Relaxed structures from a DFT study of S on Mo's site at the 1/2⟨111⟩ screw dislocation in Mo (Im-3m)

They can include metastable forms and reference structures, such as a clean host or a free molecule. Learned potentials proposed many of the starting structures, and made any amorphous part.

The defect in the dipole's cell (Mo692S), relaxed in PBEsol with the first 510 atoms held:
693
Lattice="26.8772 -24.396 1.3538 26.8772 24.396 -1.3538 0 0 8.1315" pbc="T T T"
Mo 27.551 21.079 -1.038
Mo 37.763 12.198 -0.619
Mo 14.741 12.197 -0.55
Mo 18.612 9.994 -0.378
Mo 33.944 9.976 -0.445
Mo 18.611 14.401 -0.379
Mo 33.944 14.419 -0.445
Mo 18.619 5.584 -0.28
Mo 22.465 7.778 -0.258
Mo 30.125 7.75 -0.296
Mo 26.304 9.98 -0.275
Mo 22.466 12.197 -0.3
Mo 30.128 12.197 -0.337
Mo 26.304 14.414 -0.275
Mo 22.464 16.616 -0.258
Mo 30.125 16.645 -0.294
Mo 30.104 3.303 -0.164
Mo 26.291 5.543 -0.197
Mo 26.291 18.851 -0.195
Mo 30.104 21.093 -0.162
Mo 18.591 1.157 -0.052
Mo 9.552 3.385 -0.087
Mo 22.445 3.35 -0.132
Mo 44.13 5.527 -0.096
Mo 26.25 1.105 -0.048
Mo 26.25 23.29 -0.046
Mo 40.315 3.336 0.076
Mo 9.573 7.785 0.066
Mo 33.864 -3.379 0.217
Mo 18.54 -3.298 0.217
Mo 37.721 -1.165 0.218
Mo 14.756 -1.093 0.219
Mo 40.31 7.77 0.152
Mo 46.767 -3.369 0.291
Mo 13.46 5.582 0.335
Mo 13.452 9.99 0.295
Mo 36.489 9.981 0.348
Mo 36.489 14.414 0.348
Mo 42.921 -1.168 0.367
Mo 4.481 -1.073 0.375
Mo 50.574 -1.123 0.409
Mo 36.49 5.544 0.408
Mo 14.707 -5.544 0.492
Mo 46.715 1.072 0.525
Mo 8.275 1.167 0.533
Mo 17.328 7.789 0.514
Mo 32.672 7.75 0.537
Mo 17.321 12.197 0.467
Mo 32.672 12.197 0.495
Mo 32.671 16.646 0.538
Mo 37.745 -9.991 0.606
Mo 37.737 -5.582 0.565
Mo 21.183 9.991 0.593
Mo 28.854 9.975 0.601
Mo 25.027 12.197 0.622
Mo 21.183 14.403 0.593
Mo 28.854 14.42 0.602
Mo 10.887 -7.77 0.749
Mo 36.44 1.092 0.681
Mo 13.476 1.164 0.683
Mo 32.656 3.297 0.683
Mo 17.332 3.379 0.684
Mo 28.844 5.531 0.683
Mo 21.181 5.573 0.682
Mo 25.023 7.767 0.661
Mo 25.022 16.627 0.661
Mo 21.18 18.821 0.681
Mo 28.843 18.864 0.685
Mo 41.624 -7.786 0.834
Mo 10.882 -3.336 0.824
Mo 28.804 1.088 0.845
Mo 24.998 3.333 0.777
Mo 42.866 3.307 0.773
Mo 8.274 5.585 0.841
Mo 24.997 21.062 0.779
Mo 24.946 -1.106 0.948
Mo 21.143 1.14 0.86
Mo 42.856 7.758 0.922
Mo 7.066 -5.528 0.996
Mo 41.644 -3.385 0.987
Mo 32.605 -1.158 0.952
Mo 17.288 -1.068 1.019
Mo 45.495 -5.585 1.072
Mo 39.037 1.108 1.125
Mo 12.16 3.405 1.129
Mo 39.036 5.555 1.128
Mo 12.16 7.783 1.13
Mo 39.037 9.986 1.128
Mo 49.321 -3.351 1.222
Mo 7.031 -1.067 1.238
Mo 17.254 -5.528 1.26
Mo 36.428 -3.385 1.264
Mo 45.468 -1.158 1.301
Mo 35.217 7.758 1.334
Mo 16.033 9.992 1.327
Mo 35.216 12.198 1.302
Mo 16.033 14.403 1.326
Mo 35.217 16.638 1.335
Mo 36.449 -7.785 1.418
Mo 13.438 -3.337 1.432
Mo 3.176 1.141 1.397
Mo 49.269 1.088 1.41
Mo 16.046 5.584 1.418
Mo 31.4 9.973 1.448
Mo 31.4 14.422 1.449
Mo 13.434 -12.198 1.52
Mo 13.433 -7.771 1.506
Mo 35.207 3.307 1.482
Mo 31.394 5.524 1.536
Mo 19.9 7.787 1.502
Mo 23.747 9.985 1.53
Mo 19.897 12.197 1.456
Mo 27.58 12.197 1.513
Mo 23.747 14.409 1.53
Mo 19.899 16.607 1.502
Mo 31.394 18.871 1.538
Mo 40.328 -9.991 1.648
Mo 41.633 1.091 1.572
Mo 10.846 1.166 1.581
Mo 45.417 3.297 1.571
Mo 6.988 3.379 1.576
Mo 19.891 3.368 1.649
Mo 23.737 5.558 1.61
Mo 27.576 7.757 1.552
Mo 27.576 16.637 1.553
Mo 23.736 18.836 1.611
Mo 40.336 -5.583 1.687
Mo 31.358 1.073 1.729
Mo 16.045 1.166 1.726
Mo 27.551 3.316 1.671
Mo 27.551 21.079 1.672
Mo 27.5 -23.273 1.845
Mo 9.613 -5.544 1.763
Mo 27.5 -1.123 1.845
Mo 23.697 1.122 1.766
Mo 41.583 5.543 1.848
Mo 44.204 -7.79 1.866
Mo 35.151 -1.167 1.885
Mo 19.838 -1.074 1.882
Mo 10.861 5.582 1.923
Mo 41.585 9.981 1.909
Mo 44.208 -3.379 2.035
Mo 5.78 -3.297 2.04
Mo 40.35 -1.167 2.029
Mo 9.564 -1.092 2.039
Mo 15.989 -3.308 2.129
Mo 37.763 7.77 2.105
Mo 37.763 12.198 2.091
Mo 35.15 -5.585 2.193
Mo 1.927 -1.089 2.201
Mo 48.02 -1.142 2.214
Mo 37.759 3.336 2.178
Mo 14.747 7.785 2.193
Mo 14.741 12.197 2.161
Mo 15.98 -7.759 2.277
Mo 51.823 1.105 2.303
Mo 5.729 1.157 2.31
Mo 14.768 3.384 2.347
Mo 18.612 9.994 2.332
Mo 33.944 9.976 2.265
Mo 18.611 14.401 2.332
Mo 33.944 14.419 2.266
Mo 44.165 1.067 2.373
Mo 33.943 5.527 2.351
Mo 18.619 5.584 2.431
Mo 30.125 7.75 2.415
Mo 26.304 9.98 2.436
Mo 22.466 12.197 2.411
Mo 30.128 12.197 2.373
Mo 26.304 14.414 2.436
Mo 30.125 16.645 2.417
Mo 39.037 -12.198 2.483
Mo 12.16 -9.986 2.483
Mo 39.036 -7.784 2.481
Mo 12.16 -5.555 2.483
Mo 39.037 -3.406 2.482
Mo 12.159 -1.109 2.486
Mo 30.104 3.303 2.546
Mo 26.291 5.543 2.514
Mo 22.465 7.778 2.452
Mo 22.464 16.616 2.452
Mo 26.291 18.851 2.515
Mo 30.104 21.093 2.549
Mo 33.908 1.067 2.592
Mo 9.552 3.385 2.624
Mo 22.445 3.35 2.579
Mo 44.13 5.527 2.615
Mo 26.25 1.105 2.663
Mo 18.591 1.157 2.659
Mo 26.25 23.29 2.665
Mo 42.922 -5.586 2.769
Mo 8.331 -3.307 2.838
Mo 22.392 -1.089 2.766
Mo 30.053 -1.141 2.751
Mo 40.315 3.336 2.786
Mo 9.573 7.785 2.777
Mo 33.864 -3.379 2.928
Mo 18.54 -3.298 2.928
Mo 37.721 -1.165 2.929
Mo 14.756 -1.093 2.93
Mo 40.31 7.77 2.862
Mo 46.767 -3.369 3.001
Mo 13.46 5.582 3.046
Mo 13.452 9.99 3.005
Mo 42.921 -1.168 3.078
Mo 4.481 -1.073 3.086
Mo 50.574 -1.123 3.12
Mo 36.49 5.544 3.118
Mo 36.489 9.981 3.058
Mo 36.489 14.414 3.059
Mo 14.707 -5.544 3.203
Mo 46.715 1.072 3.236
Mo 8.275 1.167 3.243
Mo 17.328 7.789 3.224
Mo 32.672 7.75 3.247
Mo 17.321 12.197 3.178
Mo 32.672 12.197 3.205
Mo 32.671 16.646 3.249
Mo 37.745 -14.406 3.317
Mo 14.708 -9.982 3.263
Mo 37.745 -9.991 3.316
Mo 37.737 -5.582 3.276
Mo 21.183 9.991 3.303
Mo 28.854 9.975 3.312
Mo 25.027 12.197 3.332
Mo 21.183 14.403 3.303
Mo 28.854 14.42 3.313
Mo 36.441 1.092 3.392
Mo 13.476 1.164 3.394
Mo 32.656 3.297 3.394
Mo 17.332 3.379 3.394
Mo 28.844 5.531 3.393
Mo 21.181 5.573 3.393
Mo 25.023 7.767 3.371
Mo 25.022 16.627 3.372
Mo 21.18 18.821 3.392
Mo 28.844 18.864 3.396
Mo 10.887 -7.77 3.459
Mo 41.624 -7.786 3.545
Mo 10.882 -3.336 3.535
Mo 24.998 3.333 3.488
Mo 42.866 3.307 3.483
Mo 24.997 21.062 3.489
Mo 21.143 1.14 3.571
Mo 28.804 1.088 3.556
Mo 8.274 5.585 3.552
Mo 42.856 7.758 3.633
Mo 7.066 -5.528 3.707
Mo 41.644 -3.385 3.697
Mo 32.605 -1.158 3.663
Mo 17.288 -1.068 3.73
Mo 24.946 -1.106 3.658
Mo 45.495 -5.585 3.782
Mo 39.037 1.108 3.835
Mo 12.16 3.405 3.839
Mo 39.036 5.555 3.839
Mo 12.16 7.783 3.84
Mo 39.037 9.986 3.839
Mo 49.321 -3.351 3.932
Mo 7.031 -1.067 3.949
Mo 17.254 -5.528 3.97
Mo 36.429 -3.385 3.975
Mo 45.468 -1.158 4.011
Mo 35.217 7.758 4.045
Mo 16.033 9.992 4.037
Mo 35.216 12.198 4.013
Mo 16.033 14.403 4.036
Mo 35.217 16.638 4.045
Mo 36.449 -7.785 4.129
Mo 13.438 -3.337 4.143
Mo 3.176 1.141 4.108
Mo 49.269 1.088 4.12
Mo 16.046 5.584 4.129
Mo 13.434 -12.198 4.23
Mo 13.433 -7.771 4.217
Mo 35.207 3.307 4.193
Mo 31.394 5.524 4.246
Mo 19.9 7.787 4.213
Mo 23.747 9.985 4.24
Mo 31.4 9.973 4.158
Mo 19.897 12.197 4.166
Mo 27.58 12.197 4.223
Mo 23.747 14.409 4.24
Mo 31.4 14.422 4.159
Mo 19.899 16.607 4.212
Mo 31.394 18.871 4.248
Mo 41.633 1.091 4.283
Mo 10.846 1.166 4.292
Mo 45.417 3.297 4.281
Mo 6.988 3.379 4.286
Mo 23.737 5.558 4.321
Mo 27.576 7.757 4.262
Mo 27.576 16.637 4.264
Mo 23.736 18.836 4.321
Mo 40.328 -9.991 4.359
Mo 40.336 -5.583 4.398
Mo 31.358 1.073 4.439
Mo 16.045 1.166 4.437
Mo 27.551 3.316 4.381
Mo 19.891 3.368 4.359
Mo 27.551 21.079 4.383
Mo 9.613 -5.544 4.473
Mo 23.697 1.122 4.476
Mo 27.5 -23.273 4.556
Mo 44.204 -7.79 4.576
Mo 35.151 -1.167 4.596
Mo 19.838 -1.074 4.593
Mo 27.5 -1.123 4.556
Mo 41.583 5.543 4.558
Mo 10.861 5.582 4.634
Mo 41.585 9.981 4.619
Mo 44.209 -3.379 4.746
Mo 40.351 -1.167 4.739
Mo 9.564 -1.092 4.749
Mo 5.78 -3.298 4.751
Mo 15.989 -3.308 4.839
Mo 37.763 7.77 4.815
Mo 37.763 12.198 4.802
Mo 35.15 -5.585 4.903
Mo 1.927 -1.089 4.911
Mo 48.02 -1.142 4.924
Mo 37.759 3.336 4.889
Mo 14.747 7.785 4.903
Mo 14.741 12.197 4.871
Mo 15.98 -7.759 4.987
Mo 51.823 1.105 5.013
Mo 5.729 1.157 5.021
Mo 18.612 9.994 5.043
Mo 33.944 9.976 4.976
Mo 18.611 14.401 5.042
Mo 33.944 14.419 4.976
Mo 44.165 1.067 5.083
Mo 14.768 3.384 5.058
Mo 33.943 5.527 5.062
Mo 18.619 5.584 5.141
Mo 30.125 7.75 5.125
Mo 26.304 9.98 5.146
Mo 22.466 12.197 5.121
Mo 30.128 12.197 5.084
Mo 26.304 14.414 5.146
Mo 30.125 16.645 5.127
Mo 39.037 -12.198 5.193
Mo 12.16 -9.986 5.193
Mo 39.036 -7.784 5.192
Mo 12.16 -5.555 5.193
Mo 39.037 -3.406 5.193
Mo 12.159 -1.109 5.196
Mo 26.291 5.543 5.224
Mo 22.465 7.778 5.163
Mo 22.464 16.616 5.163
Mo 26.291 18.851 5.226
Mo 33.908 1.067 5.302
Mo 30.104 3.303 5.257
Mo 9.552 3.385 5.334
Mo 22.445 3.35 5.289
Mo 44.13 5.527 5.325
Mo 30.104 21.093 5.259
Mo 26.25 1.105 5.373
Mo 18.591 1.157 5.369
Mo 26.25 23.29 5.375
Mo 42.922 -5.586 5.48
Mo 8.331 -3.307 5.549
Mo 22.392 -1.089 5.476
Mo 30.053 -1.141 5.462
Mo 40.315 3.336 5.497
Mo 9.573 7.785 5.487
Mo 33.864 -3.379 5.638
Mo 18.54 -3.298 5.638
Mo 37.721 -1.164 5.639
Mo 14.756 -1.093 5.64
Mo 40.31 7.77 5.573
Mo 46.767 -3.369 5.712
Mo 13.452 9.99 5.716
Mo 42.921 -1.168 5.788
Mo 4.481 -1.073 5.796
Mo 50.574 -1.123 5.83
Mo 36.49 5.544 5.829
Mo 13.46 5.582 5.756
Mo 36.489 9.981 5.769
Mo 36.489 14.414 5.769
Mo 14.707 -5.544 5.913
Mo 46.715 1.072 5.946
Mo 17.328 7.789 5.935
Mo 17.321 12.197 5.888
Mo 32.672 12.197 5.916
Mo 37.745 -14.406 6.027
Mo 14.708 -9.982 5.973
Mo 37.745 -9.991 6.027
Mo 37.737 -5.582 5.986
Mo 8.275 1.167 5.954
Mo 32.672 7.75 5.958
Mo 21.183 9.991 6.014
Mo 28.854 9.975 6.022
Mo 25.027 12.197 6.043
Mo 21.183 14.403 6.014
Mo 28.854 14.42 6.024
Mo 32.671 16.646 5.96
Mo 36.44 1.092 6.102
Mo 13.476 1.164 6.105
Mo 32.656 3.297 6.104
Mo 17.332 3.379 6.105
Mo 28.844 5.531 6.104
Mo 21.181 5.573 6.103
Mo 25.023 7.767 6.082
Mo 25.022 16.627 6.083
Mo 21.18 18.821 6.103
Mo 28.844 18.864 6.107
Mo 10.887 -7.77 6.17
Mo 10.882 -3.336 6.245
Mo 24.998 3.333 6.198
Mo 42.866 3.307 6.194
Mo 24.997 21.062 6.2
Mo 41.624 -7.786 6.255
Mo 21.143 1.14 6.281
Mo 28.804 1.088 6.266
Mo 8.274 5.585 6.262
Mo 42.856 7.758 6.343
Mo 7.066 -5.528 6.417
Mo 41.644 -3.385 6.408
Mo 32.605 -1.158 6.374
Mo 17.288 -1.068 6.44
Mo 24.946 -1.106 6.369
Mo 45.495 -5.585 6.493
Mo 39.037 1.108 6.546
Mo 39.036 5.555 6.55
Mo 39.037 9.986 6.549
Mo 49.321 -3.351 6.643
Mo 12.16 3.405 6.55
Mo 12.16 7.783 6.551
Mo 17.254 -5.528 6.681
Mo 36.428 -3.385 6.685
Mo 45.468 -1.158 6.722
Mo 7.031 -1.067 6.659
Mo 16.033 9.992 6.748
Mo 35.216 12.198 6.724
Mo 16.033 14.403 6.747
Mo 36.449 -7.785 6.839
Mo 3.176 1.141 6.819
Mo 49.269 1.088 6.83
Mo 16.046 5.584 6.839
Mo 35.217 7.758 6.756
Mo 35.217 16.638 6.756
Mo 13.434 -12.198 6.941
Mo 13.433 -7.771 6.927
Mo 13.438 -3.337 6.854
Mo 35.207 3.307 6.903
Mo 19.9 7.787 6.924
Mo 31.4 9.973 6.869
Mo 19.897 12.197 6.877
Mo 27.58 12.197 6.934
Mo 31.4 14.422 6.87
Mo 19.899 16.607 6.923
Mo 41.633 1.091 6.994
Mo 10.846 1.166 7.003
Mo 45.417 3.297 6.992
Mo 6.988 3.379 6.997
Mo 31.394 5.524 6.957
Mo 23.737 5.558 7.032
Mo 27.576 7.757 6.973
Mo 23.747 9.985 6.951
Mo 23.747 14.409 6.951
Mo 27.576 16.637 6.974
Mo 23.736 18.836 7.032
Mo 31.394 18.871 6.959
Mo 40.328 -9.991 7.069
Mo 40.336 -5.583 7.108
Mo 31.358 1.073 7.149
Mo 16.045 1.166 7.148
Mo 27.551 3.316 7.092
Mo 19.891 3.368 7.07
Mo 9.613 -5.544 7.184
Mo 23.697 1.122 7.187
Mo 27.5 -23.273 7.266
Mo 44.204 -7.79 7.287
Mo 35.152 -1.167 7.306
Mo 19.838 -1.074 7.304
Mo 27.5 -1.123 7.266
Mo 41.583 5.543 7.269
Mo 10.861 5.582 7.345
Mo 41.585 9.981 7.329
Mo 40.351 -1.167 7.449
Mo 44.209 -3.379 7.457
Mo 5.78 -3.297 7.462
Mo 15.989 -3.308 7.55
Mo 9.564 -1.092 7.46
Mo 37.763 7.77 7.526
Mo 35.15 -5.585 7.614
Mo 1.927 -1.089 7.622
Mo 48.02 -1.142 7.634
Mo 37.759 3.336 7.599
Mo 14.747 7.785 7.614
Mo 15.98 -7.759 7.698
Mo 51.823 1.105 7.724
Mo 5.729 1.157 7.732
Mo 44.165 1.067 7.793
Mo 14.768 3.384 7.769
Mo 33.943 5.527 7.772
Mo 39.037 -12.198 7.903
Mo 12.16 -9.986 7.904
Mo 39.036 -7.784 7.902
Mo 12.16 -5.555 7.904
Mo 39.037 -3.406 7.904
Mo 12.159 -1.109 7.907
Mo 33.908 1.067 8.012
Mo 42.922 -5.586 8.191
Mo 22.392 -1.089 8.187
Mo 30.053 -1.141 8.172
Mo 8.33 -3.307 8.26
Mo 37.745 -14.406 8.737
Mo 14.708 -9.982 8.684
Mo 4.429 3.369 0.609
Mo 46.681 5.525 0.719
Mo 28.751 -3.353 1.032
Mo 24.906 -18.85 1.096
Mo 24.88 -14.445 1.145
Mo 24.88 -9.951 1.145
Mo 24.906 -5.547 1.098
Mo 21.093 -3.306 1.066
Mo 32.577 -18.811 1.182
Mo 21.072 -16.644 1.194
Mo 28.723 -16.602 1.162
Mo 21.084 -12.198 1.238
Mo 28.756 -12.197 1.181
Mo 21.073 -7.753 1.196
Mo 28.723 -7.794 1.162
Mo 32.577 -5.585 1.18
Mo 17.255 -14.419 1.345
Mo 32.582 -14.402 1.279
Mo 17.255 -9.978 1.345
Mo 32.582 -9.995 1.278
Mo 36.454 -12.198 1.451
Mo 23.645 -21.078 1.939
Mo 23.645 -3.319 1.941
Mo 27.458 -18.832 2
Mo 27.458 -5.565 2.001
Mo 31.305 -3.369 1.962
Mo 23.622 -16.637 2.06
Mo 31.294 -16.604 2.109
Mo 27.43 -14.376 2.089
Mo 23.661 -12.198 2.108
Mo 27.431 -10.018 2.088
Mo 23.621 -7.759 2.062
Mo 31.293 -7.792 2.109
Mo 19.804 -5.526 2.075
Mo 19.802 -14.421 2.162
Mo 31.299 -12.198 2.158
Mo 19.803 -9.975 2.163
Mo 35.162 -14.403 2.285
Mo 15.982 -12.199 2.308
Mo 35.162 -9.994 2.284
Mo 47.97 3.303 2.419
Mo 26.199 -21.06 2.832
Mo 26.198 -3.336 2.834
Mo 22.356 -18.858 2.929
Mo 30.012 -18.815 2.926
Mo 30.011 -5.581 2.925
Mo 22.356 -5.539 2.932
Mo 26.175 -16.613 2.95
Mo 22.355 -14.414 3.008
Mo 30.002 -14.398 3.018
S 26.133 -12.199 2.979
Mo 22.356 -9.983 3.009
Mo 30.003 -9.998 3.018
Mo 26.174 -7.783 2.951
Mo 18.527 -16.645 3.072
Mo 33.867 -16.605 3.098
Mo 18.533 -12.198 3.112
Mo 33.867 -12.198 3.146
Mo 18.528 -7.752 3.074
Mo 33.866 -7.791 3.097
Mo 4.429 3.37 3.319
Mo 46.681 5.526 3.429
Mo 28.753 -21.044 3.743
Mo 28.751 -3.352 3.742
Mo 24.907 -18.846 3.806
Mo 24.907 -5.55 3.808
Mo 21.092 -3.305 3.776
Mo 32.577 -18.811 3.892
Mo 21.075 -16.642 3.904
Mo 28.731 -16.614 3.866
Mo 24.912 -14.38 3.876
Mo 21.071 -12.198 3.944
Mo 28.703 -12.198 3.907
Mo 24.913 -10.017 3.876
Mo 21.075 -7.755 3.906
Mo 28.73 -7.782 3.866
Mo 32.576 -5.585 3.89
Mo 32.58 -14.401 3.989
Mo 32.58 -9.995 3.989
Mo 17.255 -14.419 4.055
Mo 17.255 -9.978 4.055
Mo 36.455 -12.199 4.161
Mo 23.646 -21.078 4.649
Mo 27.459 -18.834 4.71
Mo 27.458 -5.562 4.711
Mo 31.305 -3.37 4.672
Mo 23.645 -3.319 4.651
Mo 23.628 -16.624 4.766
Mo 31.295 -16.606 4.819
Mo 27.465 -14.428 4.815
Mo 23.585 -12.198 4.84
Mo 27.465 -9.968 4.815
Mo 23.628 -7.773 4.768
Mo 31.295 -7.79 4.819
Mo 19.803 -5.527 4.785
Mo 19.799 -14.422 4.872
Mo 31.282 -12.198 4.862
Mo 19.799 -9.974 4.873
Mo 35.162 -14.403 4.995
Mo 15.983 -12.198 5.018
Mo 35.162 -9.993 4.994
Mo 47.971 3.305 5.129
Mo 26.199 -21.06 5.543
Mo 26.198 -3.336 5.545
Mo 22.353 -18.864 5.637
Mo 30.013 -18.817 5.638
Mo 30.013 -5.579 5.638
Mo 22.353 -5.533 5.64
Mo 26.17 -16.624 5.658
Mo 22.345 -14.423 5.719
Mo 30.014 -14.402 5.73
Mo 26.169 -12.198 5.681
Mo 22.345 -9.973 5.72
Mo 30.014 -9.994 5.73
Mo 26.169 -7.772 5.659
Mo 18.527 -16.646 5.783
Mo 33.867 -16.605 5.81
Mo 18.531 -12.198 5.824
Mo 18.527 -7.751 5.785
Mo 33.866 -7.792 5.808
Mo 33.875 -12.198 5.856
Mo 4.428 3.371 6.031
Mo 46.68 5.526 6.141
Mo 28.752 -21.044 6.452
Mo 24.903 -18.844 6.515
Mo 24.903 -5.553 6.516
Mo 28.751 -3.352 6.452
Mo 21.093 -3.307 6.486
Mo 32.578 -18.81 6.601
Mo 21.08 -16.642 6.613
Mo 28.726 -16.606 6.577
Mo 24.899 -14.405 6.583
Mo 28.719 -12.198 6.611
Mo 24.899 -9.991 6.583
Mo 21.08 -7.754 6.615
Mo 28.726 -7.79 6.577
Mo 32.578 -5.586 6.6
Mo 32.578 -14.396 6.697
Mo 21.08 -12.198 6.656
Mo 32.577 -10.001 6.697
Mo 17.254 -14.42 6.764
Mo 17.254 -9.977 6.765
Mo 36.454 -12.198 6.871
Mo 23.646 -21.079 7.36
Mo 27.462 -18.827 7.423
Mo 27.462 -5.569 7.424
Mo 31.304 -3.371 7.384
Mo 23.646 -3.318 7.363
Mo 23.626 -16.629 7.481
Mo 31.288 -16.605 7.532
Mo 27.444 -14.399 7.514
Mo 23.628 -12.198 7.533
Mo 27.443 -9.997 7.514
Mo 23.626 -7.767 7.482
Mo 31.288 -7.79 7.532
Mo 19.803 -5.527 7.497
Mo 19.803 -14.417 7.584
Mo 31.287 -12.198 7.579
Mo 19.803 -9.979 7.585
Mo 35.163 -14.404 7.707
Mo 15.984 -12.198 7.729
Mo 35.162 -9.993 7.706
Mo 47.97 3.304 7.841
Mo 26.199 -21.06 8.252
Mo 22.355 -18.86 8.348
Mo 30.016 -18.821 8.349
Mo 30.015 -5.575 8.348
Mo 26.199 -3.337 8.254
Mo 26.177 -16.628 8.369
Mo 22.342 -14.416 8.43
Mo 30.009 -14.406 8.44
Mo 26.168 -12.198 8.43
Mo 22.342 -9.981 8.431
Mo 30.009 -9.99 8.44
Mo 26.176 -7.768 8.37
Mo 22.355 -5.536 8.35
Mo 18.527 -16.645 8.493
Mo 33.867 -16.606 8.519
Mo 18.526 -12.198 8.536
Mo 18.527 -7.752 8.495
Mo 33.866 -7.791 8.517
Mo 33.871 -12.198 8.565
Mo 28.752 -21.044 9.164
